Relaxed structures from a DFT study of Ru(cyclo[CH2CHCHCHCHCH])(cymene) adsorbed on Ru(10-15)

They can include metastable forms and reference structures, such as a clean host or a free molecule. Learned potentials proposed many of the starting structures, and made any amorphous part.

A slab (C16H21Ru101), relaxed in rev-vdW-DF2 with the first 50 atoms held:
138
Lattice="14.2115 0 0 -6.4626 11.9131 0 0 0 25" pbc="T T F"
Ru 7.378 0.919 6
Ru 6.086 3.301 6
Ru 4.793 5.684 6
Ru 3.501 8.067 6
Ru 2.208 10.449 6
Ru 0.273 0.148 6.134
Ru -1.02 2.53 6.134
Ru -2.312 4.913 6.134
Ru -3.605 7.296 6.134
Ru -4.897 9.678 6.134
Ru 4.793 1.058 6.803
Ru 3.501 3.441 6.803
Ru 2.208 5.824 6.803
Ru 0.916 8.206 6.803
Ru -0.377 10.589 6.803
Ru 11.899 0.287 6.937
Ru 10.607 2.67 6.937
Ru 9.314 5.053 6.937
Ru 8.022 7.435 6.937
Ru 6.729 9.818 6.937
Ru 2.208 1.198 7.607
Ru 0.916 3.581 7.607
Ru -0.377 5.963 7.607
Ru -1.669 8.346 7.607
Ru -2.962 10.729 7.607
Ru 9.314 0.427 7.741
Ru 8.022 2.81 7.741
Ru 6.729 5.192 7.741
Ru 5.437 7.575 7.741
Ru 4.144 9.957 7.741
Ru -0.377 1.338 8.411
Ru -1.669 3.72 8.411
Ru -2.962 6.103 8.411
Ru -4.254 8.485 8.411
Ru -5.547 10.868 8.411
Ru 6.729 0.567 8.544
Ru 5.437 2.949 8.544
Ru 4.144 5.332 8.544
Ru 2.852 7.714 8.544
Ru 1.559 10.097 8.544
Ru 11.25 1.477 9.214
Ru 9.957 3.86 9.214
Ru 8.665 6.242 9.214
Ru 7.372 8.625 9.214
Ru 6.08 11.008 9.214
Ru 4.144 0.706 9.348
Ru 2.852 3.089 9.348
Ru 1.559 5.471 9.348
Ru 0.267 7.854 9.348
Ru -1.026 10.237 9.348
Ru 8.674 1.626 10.03
Ru 7.37 3.994 10.012
Ru 6.085 6.386 10.026
Ru 4.794 8.771 10.008
Ru 3.506 11.15 10.014
Ru 1.565 0.845 10.111
Ru 0.275 3.232 10.12
Ru -1.019 5.615 10.125
Ru -2.312 7.99 10.118
Ru -3.602 10.381 10.114
Ru 6.085 1.773 10.783
Ru 4.805 4.134 10.789
Ru 3.489 6.517 10.797
Ru 2.209 8.902 10.791
Ru 0.914 11.281 10.792
Ru 13.164 0.979 10.945
Ru 10.595 5.751 10.939
Ru 7.999 10.509 10.938
Ru 11.873 3.366 10.959
Ru 9.298 8.129 10.954
Ru 3.448 1.887 11.6
Ru 2.174 4.263 11.636
Ru -0.406 9.03 11.649
Ru -1.699 11.417 11.627
Ru 7.966 5.923 11.728
Ru 0.89 6.64 11.653
Ru 6.703 8.263 11.728
Ru 5.417 10.642 11.746
Ru 10.579 1.111 11.752
Ru 9.305 3.464 11.773
Ru 0.873 2.015 12.335
Ru -0.381 4.389 12.329
Ru -1.684 6.795 12.316
Ru -2.966 9.217 12.309
Ru -4.3 11.551 12.33
Ru 7.99 1.205 12.474
Ru 5.365 6.018 12.481
Ru 4.102 8.376 12.473
Ru 2.802 10.766 12.475
Ru 6.679 3.596 12.669
Ru 12.602 2.202 13.092
Ru 11.242 4.559 13.125
Ru 9.984 6.978 13.143
Ru 8.756 9.373 13.126
Ru 7.417 11.744 13.087
Ru 2.875 6.217 13.233
Ru 1.609 8.567 13.228
Ru 0.311 10.915 13.228
Ru 5.41 1.273 13.261
Ru 4.105 3.796 13.307
Ru 8.675 4.799 13.88
C 6.704 3.546 14.834
H -1.08 7.068 14.759
H -2.088 4.74 14.911
H 6.182 8.356 14.872
C 9.167 8.223 15.087
H 8.054 1.87 15.198
C 5.335 4.029 15.168
H 7.402 4.33 15.243
C -3.739 7.575 15.188
H -2.851 8.206 15.224
H -5.006 9.344 15.195
C 6.002 1.197 15.334
C 4.642 1.648 15.305
C 4.322 3.063 15.391
H 3.829 0.936 15.475
C 7.073 2.237 15.548
H 5.2 5.057 15.515
C 10.564 6.19 15.504
H 6.199 0.198 15.743
C -2.301 5.515 15.732
H -0.171 5.902 15.724
C -1.112 6.47 15.689
C 8.016 7.579 15.676
H 3.366 3.356 15.838
C 6.731 8.324 15.835
C 9.348 5.486 15.852
C 8.136 6.259 16.053
H 6.9 9.372 16.132
H 9.453 4.568 16.437
H -1.136 7.165 16.544
H 7.181 2.44 16.64
H 7.297 5.787 16.572
H 6.076 7.842 16.576
H 11.257 3.824 16.987
C -2.26 4.673 17.017
H -1.248 4.264 17.151
H -2.502 5.295 17.893

A slab (C16H21Ru101), relaxed in rev-vdW-DF2 with the first 50 atoms held:
138
Lattice="14.2115 0 0 -6.4626 11.9131 0 0 0 25" pbc="T T F"
Ru 7.378 0.919 6
Ru 6.086 3.301 6
Ru 4.793 5.684 6
Ru 3.501 8.067 6
Ru 2.208 10.449 6
Ru 0.273 0.148 6.134
Ru -1.02 2.53 6.134
Ru -2.312 4.913 6.134
Ru -3.605 7.296 6.134
Ru -4.897 9.678 6.134
Ru 4.793 1.058 6.803
Ru 3.501 3.441 6.803
Ru 2.208 5.824 6.803
Ru 0.916 8.206 6.803
Ru -0.377 10.589 6.803
Ru 11.899 0.287 6.937
Ru 10.607 2.67 6.937
Ru 9.314 5.053 6.937
Ru 8.022 7.435 6.937
Ru 6.729 9.818 6.937
Ru 2.208 1.198 7.607
Ru 0.916 3.581 7.607
Ru -0.377 5.963 7.607
Ru -1.669 8.346 7.607
Ru -2.962 10.729 7.607
Ru 9.314 0.427 7.741
Ru 8.022 2.81 7.741
Ru 6.729 5.192 7.741
Ru 5.437 7.575 7.741
Ru 4.144 9.957 7.741
Ru -0.377 1.338 8.411
Ru -1.669 3.72 8.411
Ru -2.962 6.103 8.411
Ru -4.254 8.485 8.411
Ru -5.547 10.868 8.411
Ru 6.729 0.567 8.544
Ru 5.437 2.949 8.544
Ru 4.144 5.332 8.544
Ru 2.852 7.714 8.544
Ru 1.559 10.097 8.544
Ru 11.25 1.477 9.214
Ru 9.957 3.86 9.214
Ru 8.665 6.242 9.214
Ru 7.372 8.625 9.214
Ru 6.08 11.008 9.214
Ru 4.144 0.706 9.348
Ru 2.852 3.089 9.348
Ru 1.559 5.471 9.348
Ru 0.267 7.854 9.348
Ru -1.026 10.237 9.348
Ru 8.672 1.617 10.005
Ru 7.375 3.998 10.007
Ru 6.087 6.389 10.012
Ru 4.791 8.766 10.032
Ru 3.508 11.154 10.016
Ru 1.568 0.851 10.113
Ru 0.279 3.235 10.125
Ru -1.022 5.615 10.134
Ru -2.32 8 10.114
Ru -3.599 10.385 10.124
Ru 6.075 1.758 10.788
Ru 4.792 4.144 10.792
Ru 3.485 6.516 10.8
Ru 2.196 8.901 10.79
Ru 0.908 11.285 10.79
Ru 13.174 0.974 10.94
Ru 11.885 3.357 10.928
Ru 10.585 5.75 10.909
Ru 9.291 8.122 10.938
Ru 7.998 10.511 10.933
Ru 0.9 6.662 11.618
Ru -0.421 9.03 11.642
Ru 10.582 1.118 11.745
Ru 3.47 1.887 11.655
Ru 9.274 3.5 11.72
Ru 2.182 4.274 11.662
Ru 7.994 5.872 11.718
Ru 6.712 8.258 11.737
Ru -1.693 11.418 11.653
Ru 5.405 10.639 11.751
Ru 0.874 2.018 12.337
Ru -3.015 9.199 12.328
Ru -4.298 11.549 12.332
Ru -0.398 4.378 12.376
Ru -1.714 6.793 12.357
Ru 7.969 1.237 12.472
Ru 6.691 3.612 12.464
Ru 5.44 5.993 12.456
Ru 4.092 8.389 12.5
Ru 2.814 10.815 12.454
Ru 12.601 2.182 13.081
Ru 11.224 4.515 13.119
Ru 10.052 6.956 13.122
Ru 8.691 9.376 13.083
Ru 7.422 11.727 13.089
Ru 5.492 1.413 13.222
Ru 4.186 3.777 13.246
Ru 0.302 10.978 13.219
Ru 2.895 6.165 13.329
Ru 1.533 8.585 13.305
Ru 0.101 6.412 14.09
H 6.287 6.208 14.757
C 3.71 7.883 14.941
H 4.744 8.253 14.867
H 5.192 3.953 14.964
H -0.46 4.955 15.117
C -3.117 7.232 15.079
C 11.687 4.418 15.234
C 10.33 4.869 15.159
C 10.022 6.282 15.189
C 2.687 8.888 15.159
H 3.016 9.928 15.245
H 9.513 4.155 15.294
C -1.708 6.824 15.312
C 3.512 6.507 15.353
H -3.332 8.263 15.373
H 11.848 3.381 15.559
C -1.441 5.384 15.641
C 2.131 6.132 15.602
H 9.04 6.603 15.551
C 1.385 8.529 15.613
H 3.531 3.823 15.771
C 6.027 6.251 15.836
C 4.552 4.227 15.861
C 1.102 7.122 15.873
H 0.805 10.594 15.888
H 1.969 5.145 16.044
H -1.278 7.525 16.032
H -0.553 9.448 15.999
C 4.61 5.738 16.093
H 6.168 7.289 16.173
C 0.511 9.588 16.237
H 6.758 5.618 16.363
H 5.056 3.669 16.667
H -1.147 5.263 16.704
H 0.447 6.91 16.726
H 4.392 5.909 17.168
H 0.613 9.578 17.339

A slab (C16H21Ru101), relaxed in rev-vdW-DF2 with the first 50 atoms held:
138
Lattice="14.2115 0 0 -6.4626 11.9131 0 0 0 25" pbc="T T F"
Ru 7.378 0.919 6
Ru 6.086 3.301 6
Ru 4.793 5.684 6
Ru 3.501 8.067 6
Ru 2.208 10.449 6
Ru 0.273 0.148 6.134
Ru -1.02 2.53 6.134
Ru -2.312 4.913 6.134
Ru -3.605 7.296 6.134
Ru -4.897 9.678 6.134
Ru 4.793 1.058 6.803
Ru 3.501 3.441 6.803
Ru 2.208 5.824 6.803
Ru 0.916 8.206 6.803
Ru -0.377 10.589 6.803
Ru 11.899 0.287 6.937
Ru 10.607 2.67 6.937
Ru 9.314 5.053 6.937
Ru 8.022 7.435 6.937
Ru 6.729 9.818 6.937
Ru 2.208 1.198 7.607
Ru 0.916 3.581 7.607
Ru -0.377 5.963 7.607
Ru -1.669 8.346 7.607
Ru -2.962 10.729 7.607
Ru 9.314 0.427 7.741
Ru 8.022 2.81 7.741
Ru 6.729 5.192 7.741
Ru 5.437 7.575 7.741
Ru 4.144 9.957 7.741
Ru -0.377 1.338 8.411
Ru -1.669 3.72 8.411
Ru -2.962 6.103 8.411
Ru -4.254 8.485 8.411
Ru -5.547 10.868 8.411
Ru 6.729 0.567 8.544
Ru 5.437 2.949 8.544
Ru 4.144 5.332 8.544
Ru 2.852 7.714 8.544
Ru 1.559 10.097 8.544
Ru 11.25 1.477 9.214
Ru 9.957 3.86 9.214
Ru 8.665 6.242 9.214
Ru 7.372 8.625 9.214
Ru 6.08 11.008 9.214
Ru 4.144 0.706 9.348
Ru 2.852 3.089 9.348
Ru 1.559 5.471 9.348
Ru 0.267 7.854 9.348
Ru -1.026 10.237 9.348
Ru 8.677 1.624 10.02
Ru 7.37 3.999 10.033
Ru 6.091 6.387 10.016
Ru 4.792 8.772 10.01
Ru 3.5 11.155 10.012
Ru 1.561 0.844 10.118
Ru 0.273 3.232 10.124
Ru -1.017 5.617 10.113
Ru -2.306 7.997 10.118
Ru -3.605 10.368 10.119
Ru 6.073 1.753 10.79
Ru 4.781 4.146 10.786
Ru 3.498 6.523 10.797
Ru 2.2 8.909 10.799
Ru 0.908 11.293 10.797
Ru 13.181 0.979 10.949
Ru 11.874 3.363 10.939
Ru 10.587 5.74 10.939
Ru 9.293 8.127 10.933
Ru 8.008 10.52 10.912
Ru 3.5 1.898 11.585
Ru 2.165 4.285 11.635
Ru -1.703 11.402 11.639
Ru 10.585 1.113 11.744
Ru 7.996 5.879 11.741
Ru 0.892 6.648 11.655
Ru 6.692 8.264 11.724
Ru -0.405 9.04 11.65
Ru 5.412 10.643 11.725
Ru 9.273 3.497 11.755
Ru -0.421 4.397 12.334
Ru -1.707 6.785 12.33
Ru -2.982 9.157 12.329
Ru 0.861 2.071 12.399
Ru -4.266 11.511 12.366
Ru 7.982 1.244 12.476
Ru 6.662 3.617 12.483
Ru 5.403 6.035 12.472
Ru 4.087 8.392 12.478
Ru 2.792 10.776 12.479
Ru 12.577 2.233 13.086
Ru 11.291 4.591 13.09
Ru 10.019 6.951 13.083
Ru 8.707 9.351 13.113
Ru 7.415 11.723 13.147
Ru 2.897 6.213 13.229
Ru 1.599 8.585 13.232
Ru 0.307 10.957 13.233
Ru 5.397 1.39 13.29
Ru 4.086 3.805 13.281
Ru 2.849 1.486 14.007
H 5.864 1.928 15.036
H 4.55 3.99 15.047
C 7.744 9.713 15.129
H 7.059 8.866 15.223
C -5.058 9.522 15.237
C 7.177 11.046 15.203
C 0.291 0.269 15.279
H -3.151 10.535 15.339
C 1.751 0.154 15.384
C 3.985 3.013 15.415
H 6.114 11.155 15.438
C 4.804 1.824 15.497
H -0.149 1.225 15.577
H 1.422 4.388 15.63
H 9.494 8.533 15.571
C -4.183 10.666 15.703
H -0.721 11.253 15.733
H 2.117 0.876 16.14
H 2.785 5.418 16.085
H 7.505 1.07 16.152
C 2.203 4.531 16.398
C 3.083 3.323 16.491
C 4.79 0.988 16.657
C -0.692 11.749 16.733
H -4.126 10.591 16.812
C 7.205 0.36 16.937
H 1.457 11.436 16.911
H 1.716 4.754 17.357
C 3.085 2.481 17.594
C 3.916 1.338 17.678
H -0.324 9.856 17.708
H -2.044 10.307 17.681
C -1.024 10.699 17.792
H 7.291 0.864 17.912
H 2.416 2.706 18.429
H 3.871 0.73 18.583
H -0.92 11.111 18.809

A slab (C16H21Ru101), relaxed in rev-vdW-DF2 with the first 50 atoms held:
138
Lattice="14.2115 0 0 -6.4626 11.9131 0 0 0 25" pbc="T T F"
Ru 7.378 0.919 6
Ru 6.086 3.301 6
Ru 4.793 5.684 6
Ru 3.501 8.067 6
Ru 2.208 10.449 6
Ru 0.273 0.148 6.134
Ru -1.02 2.53 6.134
Ru -2.312 4.913 6.134
Ru -3.605 7.296 6.134
Ru -4.897 9.678 6.134
Ru 4.793 1.058 6.803
Ru 3.501 3.441 6.803
Ru 2.208 5.824 6.803
Ru 0.916 8.206 6.803
Ru -0.377 10.589 6.803
Ru 11.899 0.287 6.937
Ru 10.607 2.67 6.937
Ru 9.314 5.053 6.937
Ru 8.022 7.435 6.937
Ru 6.729 9.818 6.937
Ru 2.208 1.198 7.607
Ru 0.916 3.581 7.607
Ru -0.377 5.963 7.607
Ru -1.669 8.346 7.607
Ru -2.962 10.729 7.607
Ru 9.314 0.427 7.741
Ru 8.022 2.81 7.741
Ru 6.729 5.192 7.741
Ru 5.437 7.575 7.741
Ru 4.144 9.957 7.741
Ru -0.377 1.338 8.411
Ru -1.669 3.72 8.411
Ru -2.962 6.103 8.411
Ru -4.254 8.485 8.411
Ru -5.547 10.868 8.411
Ru 6.729 0.567 8.544
Ru 5.437 2.949 8.544
Ru 4.144 5.332 8.544
Ru 2.852 7.714 8.544
Ru 1.559 10.097 8.544
Ru 11.25 1.477 9.214
Ru 9.957 3.86 9.214
Ru 8.665 6.242 9.214
Ru 7.372 8.625 9.214
Ru 6.08 11.008 9.214
Ru 4.144 0.706 9.348
Ru 2.852 3.089 9.348
Ru 1.559 5.471 9.348
Ru 0.267 7.854 9.348
Ru -1.026 10.237 9.348
Ru 8.671 1.622 10.028
Ru 7.371 3.998 10.009
Ru 6.087 6.386 10.025
Ru 4.794 8.771 10.008
Ru 3.505 11.148 10.01
Ru 1.564 0.848 10.111
Ru 0.277 3.232 10.118
Ru -1.019 5.615 10.123
Ru -2.312 7.994 10.121
Ru -3.6 10.38 10.118
Ru 6.082 1.773 10.793
Ru 4.805 4.134 10.781
Ru 3.49 6.52 10.797
Ru 2.204 8.904 10.793
Ru 0.912 11.283 10.793
Ru 13.167 0.983 10.943
Ru 11.882 3.367 10.942
Ru 10.605 5.754 10.925
Ru 9.306 8.127 10.937
Ru 8 10.506 10.938
Ru 3.452 1.88 11.606
Ru 2.175 4.263 11.635
Ru -1.7 11.42 11.636
Ru 10.579 1.112 11.744
Ru 0.887 6.641 11.653
Ru 6.701 8.262 11.734
Ru -0.411 9.029 11.655
Ru 9.302 3.455 11.755
Ru 7.968 5.929 11.751
Ru 5.415 10.647 11.751
Ru 0.872 2.016 12.336
Ru -0.378 4.393 12.335
Ru -1.696 6.793 12.329
Ru -2.991 9.199 12.338
Ru -4.302 11.549 12.332
Ru 7.989 1.21 12.478
Ru 5.365 6.022 12.475
Ru 4.099 8.383 12.472
Ru 2.805 10.769 12.473
Ru 6.699 3.609 12.662
Ru 12.598 2.21 13.086
Ru 11.231 4.545 13.089
Ru 9.983 6.955 13.104
Ru 8.712 9.372 13.08
Ru 7.412 11.73 13.088
Ru 2.87 6.22 13.23
Ru 1.604 8.57 13.229
Ru 0.314 10.921 13.226
Ru 5.429 1.299 13.28
Ru 4.099 3.81 13.292
Ru 8.755 4.763 13.902
C 6.667 3.741 14.824
H -2.514 4.969 14.966
H -3.81 7.177 14.988
C 5.277 4.173 15.146
H 7.31 4.605 15.188
C 4.668 1.771 15.32
H 8.07 2.124 15.267
C 9.491 6.564 15.334
H 8.215 8.33 15.34
C 6.043 1.375 15.354
C 4.3 3.174 15.394
H 3.882 1.033 15.509
H 5.103 5.199 15.479
C 7.066 2.464 15.578
H 10.622 2.672 15.655
H 6.28 0.394 15.78
H 3.336 3.441 15.839
C 8.378 7.337 15.785
H 12.345 2.914 16.04
C 11.212 4.758 15.975
C 9.791 5.303 15.976
C 11.324 3.262 16.265
H 7.126 2.687 16.668
H -2.123 6.645 16.671
H 5.384 7.222 16.744
C 7.513 6.887 16.765
H 6.349 8.706 16.771
H -1.075 5.221 16.884
C -2.115 5.576 16.931
C 8.908 4.898 17.023
C 6.3 7.679 17.157
H 11.137 3.045 17.329
C 7.808 5.647 17.392
H 9.129 3.975 17.563
H -2.479 5.467 17.965
H 7.158 5.289 18.195
H 6.18 7.715 18.25

A slab (C16H21Ru101), relaxed in rev-vdW-DF2 with the first 50 atoms held:
138
Lattice="14.2115 0 0 -6.4626 11.9131 0 0 0 25" pbc="T T F"
Ru 7.378 0.919 6
Ru 6.086 3.301 6
Ru 4.793 5.684 6
Ru 3.501 8.067 6
Ru 2.208 10.449 6
Ru 0.273 0.148 6.134
Ru -1.02 2.53 6.134
Ru -2.312 4.913 6.134
Ru -3.605 7.296 6.134
Ru -4.897 9.678 6.134
Ru 4.793 1.058 6.803
Ru 3.501 3.441 6.803
Ru 2.208 5.824 6.803
Ru 0.916 8.206 6.803
Ru -0.377 10.589 6.803
Ru 11.899 0.287 6.937
Ru 10.607 2.67 6.937
Ru 9.314 5.053 6.937
Ru 8.022 7.435 6.937
Ru 6.729 9.818 6.937
Ru 2.208 1.198 7.607
Ru 0.916 3.581 7.607
Ru -0.377 5.963 7.607
Ru -1.669 8.346 7.607
Ru -2.962 10.729 7.607
Ru 9.314 0.427 7.741
Ru 8.022 2.81 7.741
Ru 6.729 5.192 7.741
Ru 5.437 7.575 7.741
Ru 4.144 9.957 7.741
Ru -0.377 1.338 8.411
Ru -1.669 3.72 8.411
Ru -2.962 6.103 8.411
Ru -4.254 8.485 8.411
Ru -5.547 10.868 8.411
Ru 6.729 0.567 8.544
Ru 5.437 2.949 8.544
Ru 4.144 5.332 8.544
Ru 2.852 7.714 8.544
Ru 1.559 10.097 8.544
Ru 11.25 1.477 9.214
Ru 9.957 3.86 9.214
Ru 8.665 6.242 9.214
Ru 7.372 8.625 9.214
Ru 6.08 11.008 9.214
Ru 4.144 0.706 9.348
Ru 2.852 3.089 9.348
Ru 1.559 5.471 9.348
Ru 0.267 7.854 9.348
Ru -1.026 10.237 9.348
Ru 8.673 1.618 10.024
Ru 7.369 3.993 10.008
Ru 6.089 6.391 10.022
Ru 4.795 8.773 10.006
Ru 3.505 11.148 10.009
Ru 1.567 0.849 10.109
Ru 0.282 3.23 10.119
Ru -1.02 5.618 10.132
Ru -2.31 7.991 10.127
Ru -3.597 10.381 10.121
Ru 6.081 1.766 10.791
Ru 4.804 4.133 10.779
Ru 3.49 6.52 10.794
Ru 2.203 8.905 10.791
Ru 0.912 11.284 10.793
Ru 13.169 0.977 10.943
Ru 10.605 5.755 10.916
Ru 9.298 8.124 10.94
Ru 7.998 10.51 10.942
Ru 11.87 3.372 10.956
Ru 3.457 1.876 11.607
Ru 2.182 4.264 11.628
Ru 0.896 6.644 11.646
Ru -1.698 11.421 11.639
Ru 10.586 1.109 11.735
Ru 9.321 3.437 11.741
Ru 7.958 5.936 11.725
Ru 6.697 8.268 11.737
Ru -0.414 9.027 11.656
Ru 5.414 10.645 11.751
Ru 0.88 2.008 12.327
Ru -0.363 4.37 12.314
Ru -1.675 6.794 12.345
Ru -3.005 9.219 12.327
Ru -4.299 11.546 12.331
Ru 7.993 1.207 12.477
Ru 5.369 6.029 12.472
Ru 4.099 8.385 12.47
Ru 2.803 10.77 12.473
Ru 6.658 3.6 12.649
Ru 12.623 2.187 13.094
Ru 9.973 6.974 13.136
Ru 8.702 9.373 13.088
Ru 7.417 11.733 13.093
Ru 11.273 4.555 13.193
Ru 2.872 6.23 13.226
Ru 1.606 8.571 13.228
Ru 0.317 10.917 13.227
Ru 5.443 1.304 13.296
Ru 4.085 3.817 13.29
Ru 8.643 4.734 13.815
H 0.429 4.694 14.511
C 6.63 3.82 14.819
H -1.064 6.53 14.786
C -2.092 6.147 14.854
C -3.143 7.139 15.034
C 5.221 4.206 15.14
H 7.229 4.73 15.152
C -2.28 4.773 15.239
H -2.83 8.178 15.178
C 4.702 1.78 15.334
H 8.087 2.255 15.285
H -1.228 2.895 15.322
C 6.091 1.438 15.367
C 4.283 3.169 15.389
C 10.561 4.364 15.429
C 9.757 6.741 15.437
H 3.946 1.016 15.538
H 5.018 5.219 15.498
C 7.074 2.567 15.591
C 0.232 4.455 15.577
H 8.996 8.765 15.628
C 9.5 5.327 15.68
H 6.368 0.468 15.795
H 10.399 3.343 15.783
H 3.314 3.406 15.84
C -1.167 3.903 15.815
H 7.759 7.494 15.816
H 0.987 3.71 15.868
C 8.807 7.751 16.028
H 0.404 5.376 16.158
H 8.78 5.081 16.47
H 7.119 2.799 16.681
H 8.934 7.807 17.125
C -1.386 3.68 17.321
H 11.867 3.184 17.531
H -0.581 3.053 17.732
H -1.376 4.645 17.853
